Relaxed crystal structures

CdNiF6 (R-3), relaxed in r2SCAN+rVV10:
{"group": "R-3", "cell": {"a": 4.889, "c": 13.75}, "sites": [["Ni", "3a", 0, 0, 0], ["Cd", "3b", 0, 0, 0.5], ["F", "18f", 0.31, 0.2801, 0.075]]}

Cd2Ni(BF4)2F6 (P-3), relaxed in r2SCAN+rVV10:
{"group": "P-3", "cell": {"a": 4.899, "c": 10.857}, "sites": [["Ni", "1a", 0, 0, 0], ["Cd", "2d", "1/3", "2/3", 0.2156], ["B", "2d", "2/3", "1/3", 0.3727], ["F", "6g", 0.3055, 0.2854, 0.0948], ["F", "6g", 0.3824, 0.0813, 0.3234], ["F", "2d", "2/3", "1/3", 0.4965]]}

Cd2Pd(BF4)2F6 (P-3), relaxed in r2SCAN+rVV10:
{"group": "P-3", "cell": {"a": 4.997, "c": 10.544}, "sites": [["Pd", "1a", 0, 0, 0], ["Cd", "2d", "1/3", "2/3", 0.2396], ["B", "2d", "2/3", "1/3", 0.3813], ["F", "6g", 0.3117, 0.3123, 0.1055], ["F", "6g", 0.3792, 0.1017, 0.3331], ["F", "2d", "2/3", "1/3", 0.5111]]}

Cd2Co(BF4)2F6 (P-3), relaxed in r2SCAN+rVV10:
{"group": "P-3", "cell": {"a": 4.936, "c": 10.65}, "sites": [["Co", "1a", 0, 0, 0], ["Cd", "2d", "1/3", "2/3", 0.2217], ["B", "2d", "2/3", "1/3", 0.3749], ["F", "6g", 0.3014, 0.2905, 0.0962], ["F", "6g", 0.3812, 0.0886, 0.3253], ["F", "2d", "2/3", "1/3", 0.5018]]}

Cd4AuAl(BF4)4F12 (P-1), relaxed in r2SCAN+rVV10:
{"group": "P-1", "cell": {"a": 9.575, "b": 5.002, "c": 10.816, "alpha": 92.09, "beta": 88.64, "gamma": 119.36}, "sites": [["Au", "1a", 0, 0, 0], ["Al", "1d", 0.5, 0, 0], ["Cd", "2i", 0.2265, 0.7333, 0.2257], ["Cd", "2i", 0.6331, 0.6266, 0.2264], ["B", "2i", 0.3262, 0.2852, 0.3964], ["B", "2i", 0.8488, 0.3742, 0.3564], ["F", "2i", 0.1594, 0.3054, 0.1064], ["F", "2i", 0.8423, 0.0015, 0.1106], ["F", "2i", 1.012, 0.6981, 0.0966], ["F", "2i", 0.65, 0.3249, 0.0854], ["F", "2i", 0.3488, 0.0552, 0.0813], ["F", "2i", 0.4776, 0.7469, 0.1258], ["F", "2i", 0.1762, 0.0628, 0.3516], ["F", "2i", 0.4396, 0.2089, 0.3355], ["F", "2i", 0.3633, 0.5755, 0.3508], ["F", "2i", 0.7151, 0.1137, 0.3028], ["F", "2i", 0.9916, 0.3828, 0.3111], ["F", "2i", 0.8475, 0.6371, 0.312], ["F", "2i", 0.3404, 0.2933, 0.5205], ["F", "2i", 0.8382, 0.3661, 0.4813]]}

AgCd4Al(BF4)4F12 (P-1), relaxed in r2SCAN+rVV10:
{"group": "P-1", "cell": {"a": 9.561, "b": 4.993, "c": 10.822, "alpha": 92.13, "beta": 88.68, "gamma": 119.17}, "sites": [["Ag", "1a", 0, 0, 0], ["Al", "1d", 0.5, 0, 0], ["Cd", "2i", 0.2248, 0.7304, 0.2233], ["Cd", "2i", 0.6349, 0.6262, 0.2239], ["B", "2i", 0.3276, 0.2877, 0.3946], ["B", "2i", 0.8494, 0.3711, 0.3563], ["F", "2i", 0.1596, 0.3107, 0.1028], ["F", "2i", 0.8425, -0.0009, 0.1097], ["F", "2i", 0.0141, 0.7038, 0.0971], ["F", "2i", 0.6521, 0.3181, 0.0862], ["F", "2i", 0.3516, 0.0609, 0.083], ["F", "2i", 0.4762, 0.7409, 0.1237], ["F", "2i", 0.1786, 0.0635, 0.3483], ["F", "2i", 0.4429, 0.2157, 0.3345], ["F", "2i", 0.3624, 0.5778, 0.3499], ["F", "2i", 0.716, 0.11, 0.3024], ["F", "2i", 0.9922, 0.3801, 0.3105], ["F", "2i", 0.8472, 0.6337, 0.3126], ["F", "2i", 0.3397, 0.2934, 0.5187], ["F", "2i", 0.8389, 0.3613, 0.481]]}

CuCd2(BF4)2F6 (P-1), relaxed in HSEsol:
{"group": "P-1", "cell": {"a": 5.13, "b": 5.041, "c": 11.165, "alpha": 90.17, "beta": 89.57, "gamma": 118.93}, "sites": [["Cu", "1a", 0, 0, 0], ["Cd", "2i", 0.342, 0.6722, 0.2071], ["B", "2i", 0.678, 0.3415, 0.3606], ["F", "2i", 0.2926, 0.3044, 0.0955], ["F", "2i", 0.72, 0.0016, 0.0908], ["F", "2i", 1.0108, 0.7258, 0.0931], ["F", "2i", 0.4331, 0.0798, 0.3117], ["F", "2i", 0.9397, 0.3554, 0.3121], ["F", "2i", 0.6615, 0.5955, 0.3162], ["F", "2i", 0.6748, 0.3339, 0.48]]}

Cd4AlCrO(BF4)4F11 (P1), relaxed in r2SCAN+rVV10:
{"group": "P1", "cell": {"a": 9.533, "b": 4.96, "c": 10.717, "alpha": 92.62, "beta": 88.18, "gamma": 118.53}, "sites": [["Cr", "1a", 0.9868, 1.0013, 0.0091], ["Al", "1a", 0.5078, 0.0315, 0.0031], ["Cd", "1a", 0.2312, 0.7332, 0.2163], ["Cd", "1a", 0.776, 0.2832, 0.7749], ["Cd", "1a", 0.6185, 0.6185, 0.2398], ["Cd", "1a", 0.3479, 0.3577, 0.7876], ["B", "1a", 0.3178, 0.2658, 0.3978], ["B", "1a", 0.6606, 0.6996, 0.6061], ["B", "1a", 0.8522, 0.3829, 0.352], ["B", "1a", 0.148, 0.6292, 0.6442], ["O", "1a", 0.8491, 0.9726, 0.0991], ["F", "1a", 0.1495, 0.0214, 0.9019], ["F", "1a", 0.1445, 0.3028, 0.0965], ["F", "1a", 0.8587, 0.7061, 0.9027], ["F", "1a", 0.0246, 0.7343, 0.0881], ["F", "1a", 0.9822, 0.277, 0.913], ["F", "1a", 0.6589, 0.3509, 0.0906], ["F", "1a", 0.3552, 0.7116, 0.92], ["F", "1a", 0.3621, 0.1047, 0.0889], ["F", "1a", 0.6589, 0.966, 0.9238], ["F", "1a", 0.4809, 0.7716, 0.1292], ["F", "1a", 0.5319, 0.2835, 0.8765], ["F", "1a", 0.171, 0.0508, 0.3474], ["F", "1a", 0.8096, 0.928, 0.6509], ["F", "1a", 0.4336, 0.1809, 0.3436], ["F", "1a", 0.5445, 0.7596, 0.6717], ["F", "1a", 0.3618, 0.5576, 0.3465], ["F", "1a", 0.6352, 0.4094, 0.6423], ["F", "1a", 0.7173, 0.1209, 0.301], ["F", "1a", 0.2824, 0.8847, 0.6976], ["F", "1a", 0.992, 0.3855, 0.3005], ["F", "1a", 0.0069, 0.6354, 0.6883], ["F", "1a", 0.8466, 0.6447, 0.3082], ["F", "1a", 0.1417, 0.3611, 0.692], ["F", "1a", 0.3247, 0.2823, 0.5228], ["F", "1a", 0.647, 0.7049, 0.48], ["F", "1a", 0.8468, 0.3794, 0.4778], ["F", "1a", 0.1601, 0.6291, 0.5179]]}

Cd2Fe(BF4)2F6 (P-1), relaxed in HSEsol:
{"group": "P-1", "cell": {"a": 5.559, "b": 5.455, "c": 9.787, "alpha": 89.89, "beta": 89.87, "gamma": 119.34}, "sites": [["Fe", "1a", 0, 0, 0], ["Cd", "2i", 0.3418, 0.6689, 0.2386], ["B", "2i", 0.6758, 0.3369, 0.3708], ["F", "2i", 0.2372, 0.3276, 0.1044], ["F", "2i", 0.7158, -0.062, 0.1041], ["F", "2i", 0.0777, 0.7898, 0.1086], ["F", "2i", 0.451, 0.1008, 0.3136], ["F", "2i", 0.9187, 0.348, 0.3259], ["F", "2i", 0.6707, 0.5772, 0.3258], ["F", "2i", 0.6591, 0.3197, 0.5112]]}

AgCd4Sc(BF4)4F12 (P-1), relaxed in HSEsol:
{"group": "P-1", "cell": {"a": 11.231, "b": 5.672, "c": 9.899, "alpha": 89.93, "beta": 89.97, "gamma": 120.48}, "sites": [["Ag", "1a", 0, 0, 0], ["Sc", "1d", 0.5, 0, 0], ["Cd", "2i", 0.1765, 0.6854, 0.2544], ["Cd", "2i", 0.6551, 0.6496, 0.242], ["B", "2i", 0.3247, 0.3223, 0.3819], ["B", "2i", 0.8395, 0.3423, 0.3625], ["F", "2i", 0.1196, 0.3018, 0.105], ["F", "2i", 0.8522, 0.9422, 0.1088], ["F", "2i", 0.032, 0.7685, 0.1084], ["F", "2i", 0.6178, 0.3209, 0.1165], ["F", "2i", 0.3307, -0.0973, 0.1141], ["F", "2i", 0.542, 0.7684, 0.1189], ["F", "2i", 0.206, 0.0868, 0.3358], ["F", "2i", 0.4408, 0.3231, 0.3345], ["F", "2i", 0.3225, 0.5511, 0.3332], ["F", "2i", 0.7317, 0.0978, 0.315], ["F", "2i", 0.9646, 0.3717, 0.3126], ["F", "2i", 0.8285, 0.5617, 0.3168], ["F", "2i", 0.3253, 0.3255, 0.5216], ["F", "2i", 0.8418, 0.3404, 0.5025]]}

AgCd4Al(BF4)4F10 (P-1), relaxed in r2SCAN+rVV10:
{"group": "P-1", "cell": {"a": 10.045, "b": 4.9, "c": 10.257, "alpha": 96.23, "beta": 90.3, "gamma": 116.97}, "sites": [["Ag", "1a", 0, 0, 0], ["Al", "1d", 0.5, 0, 0], ["Cd", "2i", 0.2321, 0.7959, 0.2052], ["Cd", "2i", 0.6414, 0.7027, 0.2474], ["B", "2i", 0.3131, 0.3613, 0.3984], ["B", "2i", 0.8733, 0.3584, 0.3002], ["F", "2i", 0.162, 0.3164, 0.1138], ["F", "2i", 0.0198, 0.711, 0.0992], ["F", "2i", 0.6176, 0.3824, 0.0794], ["F", "2i", 0.3377, 0.0428, 0.0404], ["F", "2i", 0.4874, 0.848, 0.1602], ["F", "2i", 0.1738, 0.1148, 0.3625], ["F", "2i", 0.4142, 0.3048, 0.3121], ["F", "2i", 0.3216, 0.6456, 0.3764], ["F", "2i", 0.8378, 0.1588, 0.1798], ["F", "2i", 1.0239, 0.4797, 0.3355], ["F", "2i", 0.8361, 0.6, 0.2905], ["F", "2i", 0.3573, 0.3751, 0.5274], ["F", "2i", 0.7817, 0.1685, 0.39]]}

Cd4AuAl(BF4)4F12 (P-1), relaxed in r2SCAN+rVV10:
{"group": "P-1", "cell": {"a": 9.5, "b": 4.918, "c": 10.942, "alpha": 95.64, "beta": 80.79, "gamma": 117.74}, "sites": [["Au", "1a", 0, 0, 0], ["Al", "1d", 0.5, 0, 0], ["Cd", "2i", 0.258, 0.7028, 0.2462], ["Cd", "2i", 0.6688, 0.6569, 0.2259], ["B", "2i", 0.3476, 0.3537, 0.4007], ["B", "2i", 0.8578, 0.3022, 0.3623], ["F", "2i", 0.1298, 0.3093, 0.1103], ["F", "2i", 0.82, 0.0444, 0.0852], ["F", "2i", 0.9509, 0.697, 0.1179], ["F", "2i", 0.6349, 0.3372, 0.0747], ["F", "2i", 0.3333, 0.0212, 0.1], ["F", "2i", 0.4964, 0.7613, 0.1246], ["F", "2i", 0.2048, 0.2606, 0.3493], ["F", "2i", 0.4217, 0.1746, 0.3416], ["F", "2i", 0.4511, 0.6627, 0.3607], ["F", "2i", 0.7361, 0.3007, 0.302], ["F", "2i", 0.8769, 0.0409, 0.3156], ["F", "2i", 1.0029, 0.569, 0.3283], ["F", "2i", 0.3279, 0.3415, 0.5251], ["F", "2i", 0.8171, 0.2917, 0.4881]]}
